Relaxed structures from a DFT study of an adlayer of atomic N on Al/Co-terminated CoAl(110)

They can include metastable forms and reference structures, such as a clean host or a free molecule. Learned potentials proposed many of the starting structures, and made any amorphous part.

A slab (Al32Co32N8), relaxed in rev-vdW-DF2 with the first 32 atoms held:
72
Lattice="9.8332 0 0 -3.2777 9.2708 0 0 0 20" pbc="T T F"
Al 0 0 6
Co 2.458 0 6
Al 4.917 0 6
Co 7.375 0 6
Co -0.819 2.318 6
Al 1.639 2.318 6
Co 4.097 2.318 6
Al 6.555 2.318 6
Al -1.639 4.635 6
Co 0.819 4.635 6
Al 3.278 4.635 6
Co 5.736 4.635 6
Co -2.458 6.953 6
Al 0 6.953 6
Co 2.458 6.953 6
Al 4.917 6.953 6
Co 0.819 1.159 8.007
Al 3.278 1.159 8.007
Co 5.736 1.159 8.007
Al 8.194 1.159 8.007
Al 0 3.477 8.007
Co 2.458 3.477 8.007
Al 4.917 3.477 8.007
Co 7.375 3.477 8.007
Co -0.819 5.794 8.007
Al 1.639 5.794 8.007
Co 4.097 5.794 8.007
Al 6.555 5.794 8.007
Al -1.639 8.112 8.007
Co 0.819 8.112 8.007
Al 3.278 8.112 8.007
Co 5.736 8.112 8.007
Al 9.83 0.002 9.994
Al 1.646 2.312 9.982
Co 4.098 2.317 10.014
Al 6.55 2.321 9.982
Al -1.635 4.632 9.992
Al 3.274 4.638 9.993
Co 5.737 4.635 10.015
Al 4.924 6.948 9.982
Co -2.457 6.953 10.015
Al -0.005 6.957 9.981
Co -0.819 9.27 10.014
Al 1.643 9.268 9.993
Co -0.819 2.318 10.091
Co 0.819 4.634 10.091
Co 2.46 6.953 10.091
Co 4.098 9.27 10.09
Al 3.203 1.212 12.001
Al 4.999 3.418 12.002
Al 6.48 5.847 12.001
Al -1.557 8.053 12.002
Al 7.942 1.337 12.104
Al 0.259 3.293 12.106
Al 1.386 5.973 12.105
Al 3.537 7.928 12.106
Co 0.722 0.918 12.161
Co 5.549 0.981 12.161
Co 2.652 3.649 12.16
Co 7.48 3.711 12.159
Co -1.004 5.615 12.159
Co 3.999 5.554 12.16
Co 0.925 8.346 12.16
Co 5.93 8.283 12.161
N 1.774 2.222 12.743
N 6.428 2.408 12.742
N 5.052 6.857 12.743
N -0.129 7.044 12.743
N 9.172 0.467 13.15
N 2.616 5.103 13.149
N -0.972 4.162 13.15
N 2.306 8.798 13.151

A slab (Al32Co32N10), relaxed in rev-vdW-DF2 with the first 32 atoms held:
74
Lattice="9.8332 0 0 -3.2777 9.2708 0 0 0 20" pbc="T T F"
Al 0 0 6
Co 2.458 0 6
Al 4.917 0 6
Co 7.375 0 6
Co -0.819 2.318 6
Al 1.639 2.318 6
Co 4.097 2.318 6
Al 6.555 2.318 6
Al -1.639 4.635 6
Co 0.819 4.635 6
Al 3.278 4.635 6
Co 5.736 4.635 6
Co -2.458 6.953 6
Al 0 6.953 6
Co 2.458 6.953 6
Al 4.917 6.953 6
Co 0.819 1.159 8.007
Al 3.278 1.159 8.007
Co 5.736 1.159 8.007
Al 8.194 1.159 8.007
Al 0 3.477 8.007
Co 2.458 3.477 8.007
Al 4.917 3.477 8.007
Co 7.375 3.477 8.007
Co -0.819 5.794 8.007
Al 1.639 5.794 8.007
Co 4.097 5.794 8.007
Al 6.555 5.794 8.007
Al -1.639 8.112 8.007
Co 0.819 8.112 8.007
Al 3.278 8.112 8.007
Co 5.736 8.112 8.007
Al 4.914 0 9.92
Al 6.523 2.251 9.911
Al 3.3 4.649 9.921
Al 0.027 7.008 9.926
Co 4.07 2.33 9.992
Al 1.62 2.355 10.02
Co 2.482 6.949 10.017
Co -2.441 6.957 10.026
Al 4.94 6.954 10.024
Al 6.511 9.244 9.968
Co 4.104 9.254 10.023
Co 2.399 0.011 10.062
Co 8.99 2.284 10.07
Al -1.617 4.638 10.051
Co 5.718 4.595 10.126
Co 0.877 4.68 10.133
Co 0.794 1.052 11.883
Co 5.723 1.092 11.882
Co 7.106 3.238 11.873
Co 2.558 3.694 11.948
Co 4.111 5.684 11.931
Co -0.479 6.023 11.923
Co 0.742 8.258 11.881
Co 5.72 8.173 11.972
Al 3.254 8.125 12.081
N -0.974 9.264 12.078
Al 3.422 1.419 12.152
N 5.563 4.577 12.199
N 1.048 4.704 12.198
Al -0.203 3.374 12.28
N -1.613 4.627 12.277
Al 6.816 5.899 12.251
Al 8.05 1.048 12.622
N -0.198 1.787 13.172
N 6.54 2.032 13.248
Al 1.65 6.165 13.153
N 3.36 6.666 13.226
Al -1.467 7.942 13.218
N 3.323 2.818 13.348
Al 5.075 3.168 13.273
N 6.659 7.403 13.291
N 0.155 7.146 13.397

A slab (Al32Co32N10), relaxed in rev-vdW-DF2 with the first 32 atoms held:
74
Lattice="9.8332 0 0 -3.2777 9.2708 0 0 0 20" pbc="T T F"
Al 0 0 6
Co 2.458 0 6
Al 4.917 0 6
Co 7.375 0 6
Co -0.819 2.318 6
Al 1.639 2.318 6
Co 4.097 2.318 6
Al 6.555 2.318 6
Al -1.639 4.635 6
Co 0.819 4.635 6
Al 3.278 4.635 6
Co 5.736 4.635 6
Co -2.458 6.953 6
Al 0 6.953 6
Co 2.458 6.953 6
Al 4.917 6.953 6
Co 0.819 1.159 8.007
Al 3.278 1.159 8.007
Co 5.736 1.159 8.007
Al 8.194 1.159 8.007
Al 0 3.477 8.007
Co 2.458 3.477 8.007
Al 4.917 3.477 8.007
Co 7.375 3.477 8.007
Co -0.819 5.794 8.007
Al 1.639 5.794 8.007
Co 4.097 5.794 8.007
Al 6.555 5.794 8.007
Al -1.639 8.112 8.007
Co 0.819 8.112 8.007
Al 3.278 8.112 8.007
Co 5.736 8.112 8.007
Al -1.609 4.648 9.912
Al 0.018 6.971 9.946
Al 4.92 6.962 9.926
Al 1.619 9.247 9.919
Al 9.811 0.009 10.021
Co -0.816 2.326 10.039
Al 1.63 2.323 9.969
Co 4.083 2.303 10.027
Al 3.284 4.628 10.03
Co 2.484 6.948 10.004
Co 7.356 6.932 9.958
Co 2.443 0.047 10.063
Al 6.555 2.305 10.055
Co 0.825 4.615 10.09
Co 5.737 4.671 10.087
Co 4.085 9.232 10.132
Co -0.764 5.752 11.843
Co 5.703 0.749 11.933
Co 2.321 3.452 11.944
Co 7.428 3.868 11.933
Co 4.24 5.906 11.947
Co 5.663 7.968 11.917
Co 0.697 8.265 11.866
Co 0.913 1.192 11.954
Al -1.811 7.893 11.965
N 0.823 4.567 12.12
N 5.666 4.786 12.077
N 2.425 0.132 12.183
Al 4.855 3.16 12.224
Al 1.745 6.134 12.165
Al 8.258 1.415 12.263
N 6.572 2.31 12.29
N 4.198 9.038 12.253
Al 6.732 6.015 12.969
Al -0.307 3.661 13.231
Al 3.52 1.064 13.294
N -0.155 1.87 13.305
N 3.411 2.849 13.288
N 3.147 6.311 13.346
N -1.653 4.927 13.386
Al 3.077 8.092 13.354
N 1.574 9.104 13.445

A slab (Al32Co32N10), relaxed in rev-vdW-DF2 with the first 32 atoms held:
74
Lattice="9.8332 0 0 -3.2777 9.2708 0 0 0 20" pbc="T T F"
Al 0 0 6
Co 2.458 0 6
Al 4.917 0 6
Co 7.375 0 6
Co -0.819 2.318 6
Al 1.639 2.318 6
Co 4.097 2.318 6
Al 6.555 2.318 6
Al -1.639 4.635 6
Co 0.819 4.635 6
Al 3.278 4.635 6
Co 5.736 4.635 6
Co -2.458 6.953 6
Al 0 6.953 6
Co 2.458 6.953 6
Al 4.917 6.953 6
Co 0.819 1.159 8.007
Al 3.278 1.159 8.007
Co 5.736 1.159 8.007
Al 8.194 1.159 8.007
Al 0 3.477 8.007
Co 2.458 3.477 8.007
Al 4.917 3.477 8.007
Co 7.375 3.477 8.007
Co -0.819 5.794 8.007
Al 1.639 5.794 8.007
Co 4.097 5.794 8.007
Al 6.555 5.794 8.007
Al -1.639 8.112 8.007
Co 0.819 8.112 8.007
Al 3.278 8.112 8.007
Co 5.736 8.112 8.007
Al 6.538 2.291 9.905
Al 0.015 6.99 9.912
Al 4.899 0 9.964
Al 1.631 2.336 10.034
Co 9.006 2.309 10.018
Co 4.091 2.35 10.036
Al -1.639 4.633 10.018
Co 5.748 4.611 10.016
Al 3.325 4.657 9.962
Co 2.466 6.943 9.981
Al 4.918 6.906 10.041
Co -2.45 6.963 10.021
Al 6.54 9.263 9.954
Co 2.408 0.01 10.093
Co 0.865 4.671 10.117
Co 4.12 9.257 10.082
Co 5.868 1.114 11.84
Co 0.768 1.036 11.932
Co 7.044 3.307 11.919
Co 2.521 3.638 11.938
Co -0.555 5.972 11.903
Co 0.649 8.142 11.875
Co 5.692 8.21 11.927
Co 4.157 5.604 12.014
N 2.311 0.008 12.131
Al 6.532 5.778 12.118
Al 3.545 1.349 12.231
Al -0.254 3.328 12.209
N 1.002 4.649 12.16
N 8.117 4.657 12.236
Al 3.008 7.864 12.158
N 4.171 9.263 12.153
Al 4.954 3.519 13.05
N 6.612 7.284 13.179
Al -1.536 7.875 13.163
Al 7.93 1.368 13.257
N -0.18 1.856 13.279
N 6.319 2.281 13.348
N 3.307 2.807 13.319
Al 1.53 6.003 13.289
N 3.269 6.434 13.323
N 0.07 7.059 13.427

A slab (Al32Co32N10), relaxed in rev-vdW-DF2 with the first 32 atoms held:
74
Lattice="9.8332 0 0 -3.2777 9.2708 0 0 0 20" pbc="T T F"
Al 0 0 6
Co 2.458 0 6
Al 4.917 0 6
Co 7.375 0 6
Co -0.819 2.318 6
Al 1.639 2.318 6
Co 4.097 2.318 6
Al 6.555 2.318 6
Al -1.639 4.635 6
Co 0.819 4.635 6
Al 3.278 4.635 6
Co 5.736 4.635 6
Co -2.458 6.953 6
Al 0 6.953 6
Co 2.458 6.953 6
Al 4.917 6.953 6
Co 0.819 1.159 8.007
Al 3.278 1.159 8.007
Co 5.736 1.159 8.007
Al 8.194 1.159 8.007
Al 0 3.477 8.007
Co 2.458 3.477 8.007
Al 4.917 3.477 8.007
Co 7.375 3.477 8.007
Co -0.819 5.794 8.007
Al 1.639 5.794 8.007
Co 4.097 5.794 8.007
Al 6.555 5.794 8.007
Al -1.639 8.112 8.007
Co 0.819 8.112 8.007
Al 3.278 8.112 8.007
Co 5.736 8.112 8.007
Al 0 0 9.931
Al 6.556 2.318 9.919
Al 3.278 4.636 9.931
Al 0 6.953 9.919
Al 4.917 0 10
Co -0.814 2.303 10.007
Al 1.639 2.318 10.027
Co 4.092 2.332 10.007
Al -1.639 4.636 10
Co 2.464 6.939 10.007
Co -2.464 6.968 10.007
Al 4.917 6.953 10.027
Co 7.405 0.005 10.095
Co 0.85 4.64 10.095
Co 5.707 4.631 10.095
Co -0.849 9.266 10.095
Co 5.957 1.206 11.872
Co 7.154 3.43 11.872
Co -0.599 5.841 11.872
Co 0.599 8.065 11.872
Co 0.813 0.986 11.95
Co 2.466 3.648 11.95
Co 4.091 5.621 11.95
Co 5.743 8.284 11.95
N 7.457 0.015 12.15
N 0.901 4.65 12.15
Al 3.584 1.358 12.175
Al -0.306 3.277 12.174
N 5.655 4.621 12.151
Al 6.862 5.993 12.175
Al 2.972 7.913 12.175
N -0.9 9.256 12.151
Al 8.064 1.358 13.257
N -0.043 1.839 13.303
N 3.32 2.797 13.305
Al 5.047 3.277 13.258
Al 1.509 5.993 13.257
N 3.235 6.474 13.303
N 6.598 7.432 13.305
Al -1.509 7.912 13.258
N 6.556 2.317 13.441
N 0 6.952 13.441

A slab (Al32Co32N12), relaxed in rev-vdW-DF2 with the first 32 atoms held:
76
Lattice="9.8332 0 0 -3.2777 9.2708 0 0 0 20" pbc="T T F"
Al 0 0 6
Co 2.458 0 6
Al 4.917 0 6
Co 7.375 0 6
Co -0.819 2.318 6
Al 1.639 2.318 6
Co 4.097 2.318 6
Al 6.555 2.318 6
Al -1.639 4.635 6
Co 0.819 4.635 6
Al 3.278 4.635 6
Co 5.736 4.635 6
Co -2.458 6.953 6
Al 0 6.953 6
Co 2.458 6.953 6
Al 4.917 6.953 6
Co 0.819 1.159 8.007
Al 3.278 1.159 8.007
Co 5.736 1.159 8.007
Al 8.194 1.159 8.007
Al 0 3.477 8.007
Co 2.458 3.477 8.007
Al 4.917 3.477 8.007
Co 7.375 3.477 8.007
Co -0.819 5.794 8.007
Al 1.639 5.794 8.007
Co 4.097 5.794 8.007
Al 6.555 5.794 8.007
Al -1.639 8.112 8.007
Co 0.819 8.112 8.007
Al 3.278 8.112 8.007
Co 5.736 8.112 8.007
Al 0 0 9.927
Al 6.556 2.317 9.861
Al 3.277 4.635 9.926
Al -0.001 6.953 9.861
Al 4.917 0 10.024
Co -0.819 2.316 10.036
Al 1.639 2.318 10.038
Co 4.097 2.32 10.036
Al -1.639 4.635 10.025
Co -2.459 6.955 10.036
Co 2.459 6.951 10.036
Al 4.917 6.953 10.038
Co 7.404 0 10.094
Co 0.848 4.637 10.093
Co 5.706 4.634 10.093
Co -0.849 9.27 10.095
Co 6.1 1.242 11.843
Co 7.009 3.395 11.843
Co -0.457 5.876 11.843
Co 0.456 8.028 11.843
Co 0.753 1.02 11.931
Co 2.523 3.616 11.931
Co 4.031 5.654 11.931
Co 5.802 8.251 11.931
N 2.254 0.006 12.148
N 1.022 4.629 12.148
N 5.532 4.642 12.148
N 4.301 9.264 12.148
Al 3.562 1.289 12.292
Al -0.287 3.349 12.297
Al 6.842 5.922 12.297
Al 2.993 7.981 12.292
N 4.916 0 12.572
N 8.193 4.635 12.581
Al 8.065 1.326 13.34
N -0.067 1.863 13.328
N 3.343 2.772 13.328
Al 5.044 3.309 13.341
Al 1.51 5.962 13.339
N 3.212 6.498 13.329
N 6.621 7.408 13.329
Al -1.511 7.944 13.338
N 6.555 2.318 13.46
N 0 6.953 13.46

A slab (Al32Co32N12), relaxed in rev-vdW-DF2 with the first 32 atoms held:
76
Lattice="9.8332 0 0 -3.2777 9.2708 0 0 0 20" pbc="T T F"
Al 0 0 6
Co 2.458 0 6
Al 4.917 0 6
Co 7.375 0 6
Co -0.819 2.318 6
Al 1.639 2.318 6
Co 4.097 2.318 6
Al 6.555 2.318 6
Al -1.639 4.635 6
Co 0.819 4.635 6
Al 3.278 4.635 6
Co 5.736 4.635 6
Co -2.458 6.953 6
Al 0 6.953 6
Co 2.458 6.953 6
Al 4.917 6.953 6
Co 0.819 1.159 8.007
Al 3.278 1.159 8.007
Co 5.736 1.159 8.007
Al 8.194 1.159 8.007
Al 0 3.477 8.007
Co 2.458 3.477 8.007
Al 4.917 3.477 8.007
Co 7.375 3.477 8.007
Co -0.819 5.794 8.007
Al 1.639 5.794 8.007
Co 4.097 5.794 8.007
Al 6.555 5.794 8.007
Al -1.639 8.112 8.007
Co 0.819 8.112 8.007
Al 3.278 8.112 8.007
Co 5.736 8.112 8.007
Al 0 0 9.934
Al 4.917 0 9.931
Al 6.53 2.27 9.883
Al 3.277 4.635 9.928
Al 0.025 7 9.883
Al 1.63 2.318 10.017
Co 9 2.297 10.015
Al -1.639 4.636 10.014
Co -2.445 6.974 10.015
Al 4.925 6.952 10.017
Co 2.438 0.011 10.133
Co 4.079 2.318 10.057
Co 0.874 4.649 10.095
Co 5.681 4.621 10.095
Co 2.477 6.953 10.059
Co 4.118 9.26 10.132
Co 7.044 3.275 11.837
Co -0.489 5.996 11.836
Co 0.776 1.063 11.907
Co 5.764 1.106 11.912
Co 2.539 3.567 11.928
Co 4.015 5.702 11.928
Co 0.791 8.164 11.911
Co 5.78 8.209 11.906
N 2.318 0.073 12.131
N 1.036 4.615 12.089
N 5.519 4.656 12.088
N 4.239 9.198 12.129
Al -0.248 3.334 12.19
N -1.639 4.636 12.188
Al 6.802 5.937 12.19
Al 3.551 1.21 12.811
Al 3.006 8.058 12.804
Al 8.027 1.365 13.13
Al -1.473 7.905 13.128
N 1.64 9.269 13.235
N -0.099 1.878 13.28
Al 4.996 3.356 13.25
Al 1.558 5.915 13.251
N 6.653 7.393 13.28
N 6.461 2.275 13.354
N 0.093 6.996 13.354
N 3.284 2.878 13.451
N 3.271 6.391 13.45

A slab (Al32Co32N12), relaxed in rev-vdW-DF2 with the first 32 atoms held:
76
Lattice="9.8332 0 0 -3.2777 9.2708 0 0 0 20" pbc="T T F"
Al 0 0 6
Co 2.458 0 6
Al 4.917 0 6
Co 7.375 0 6
Co -0.819 2.318 6
Al 1.639 2.318 6
Co 4.097 2.318 6
Al 6.555 2.318 6
Al -1.639 4.635 6
Co 0.819 4.635 6
Al 3.278 4.635 6
Co 5.736 4.635 6
Co -2.458 6.953 6
Al 0 6.953 6
Co 2.458 6.953 6
Al 4.917 6.953 6
Co 0.819 1.159 8.007
Al 3.278 1.159 8.007
Co 5.736 1.159 8.007
Al 8.194 1.159 8.007
Al 0 3.477 8.007
Co 2.458 3.477 8.007
Al 4.917 3.477 8.007
Co 7.375 3.477 8.007
Co -0.819 5.794 8.007
Al 1.639 5.794 8.007
Co 4.097 5.794 8.007
Al 6.555 5.794 8.007
Al -1.639 8.112 8.007
Co 0.819 8.112 8.007
Al 3.278 8.112 8.007
Co 5.736 8.112 8.007
Al 6.526 2.277 9.884
Al 3.242 4.643 9.95
Al 0.044 7.017 9.891
Al 1.62 9.244 9.941
Co 2.444 0 10.042
Al 1.625 2.317 10.034
Al -1.623 4.659 10.007
Co 0.835 4.67 10.002
Co 2.463 6.94 10.042
Al 4.92 6.94 10.034
Co -2.432 6.98 10.002
Al -3.26 9.241 9.95
Co 4.061 2.306 10.121
Co 9.015 2.274 10.085
Co 5.693 4.623 10.085
Co 4.098 9.234 10.12
Co 5.713 1.133 11.942
Co 7.195 3.23 11.868
Co -0.568 6.156 11.862
Co 0.695 1.028 11.98
N -0.773 2.183 12.036
Co 2.543 3.526 11.959
N 5.593 4.636 12.036
Co 4.013 5.634 11.98
Co 0.821 8.118 11.984
Co 5.753 8.209 11.959
N 3.959 2.309 12.085
N 4.133 9.14 12.085
Al 0.054 3.772 12.153
N -1.583 4.716 12.181
Al 6.814 5.946 12.154
Al 3.312 0.856 12.916
Al 2.977 8.044 12.911
Al 8.001 1.235 13.138
Al 5.048 3.324 13.14
N 1.403 4.023 13.306
N 0.056 7.036 13.344
N 6.6 7.301 13.307
N 1.62 9.245 13.299
N 6.516 2.266 13.38
Al 1.508 5.809 13.439
Al -1.585 7.995 13.44
N 1.659 0.528 13.457
N 3.22 6.377 13.456
